Sc2GeTe (P-3m1)

Sc2GeTe was modelled from Sc2GeTe (P63/mmc; itself a constructed crystal) by rearranging the Ge and Te atoms into a pattern of space group P-3m1.

r2SCAN: meta-GGA DFT (VASP), gave the structure
HSE06: hybrid DFT (VASP), at the r2SCAN geometry
PBEsol: plane-wave DFT (VASP), relaxed for itself
MACE-MPA-0: machine-learned potential, relaxed for itself

Computing times, on virtual CPUs of a shared AMD EPYC server
Method | k-points | One run
r2SCAN (VASP) | 9×9×1 | 4.6 min on 8 CPUs
PBEsol (VASP) | 9×9×1 | 3.5 min on 4 CPUs
HSE06 (VASP) | 8×8×1 | 44 min on 16 CPUs
MACE-MPA-0 | n/a | under 1 s on 1 CPU
One run is the wall time to compute the 16-atom cell from scratch, at fixed geometry with those k-points, plus any analysis of its bands, orbitals and charges, which differs between methods. HSE06 (VASP) takes its exact exchange from every second k-point along each axis.

HSE06 tends to make a metal's bands too wide and its moments too large, so a GGA is often nearer to measurement. The density of states is a broadened average over interpolated bands, and can be 20% or more from the value at the Fermi level itself.

Property | Method and value
Formation energy (eV/atom) | r2SCAN gives −1.055, PBEsol gives −0.949, MACE-MPA-0 gives −0.929
Volume per atom (Å³) | r2SCAN gives 23.73, PBEsol gives 22.73, MACE-MPA-0 gives 23.61
Bulk modulus (GPa) | MACE-MPA-0 gives 62
Density of states within 0.4 eV of E_F (states/eV per atom) | r2SCAN gives 0.62, HSE06 gives 0.47, PBEsol gives 0.64

It has no band gap in r2SCAN, and the states at the Fermi level are mainly Sc d. It has none in HSE06 either.

At 0 K, MACE-MPA-0 finds no imaginary vibration in a supercell of 64 atoms. In r2SCAN another ordering, of space group P63/mmc, lies 163 meV/atom lower.

Trigonal, P-3m1 (No. 164), with a = 3.996 Å, c = 27.450 Å
Sc 2d (1/3, 2/3, 0.3122), 2d (2/3, 1/3, 0.1761), 2d (2/3, 1/3, 0.0570), 2d (1/3, 2/3, 0.4486)
Ge 1a (0, 0, 0), 1b (0, 0, 1/2), 2d (1/3, 2/3, 0.1202)
Te 2c (0, 0, 0.2469), 2d (2/3, 1/3, 0.3774)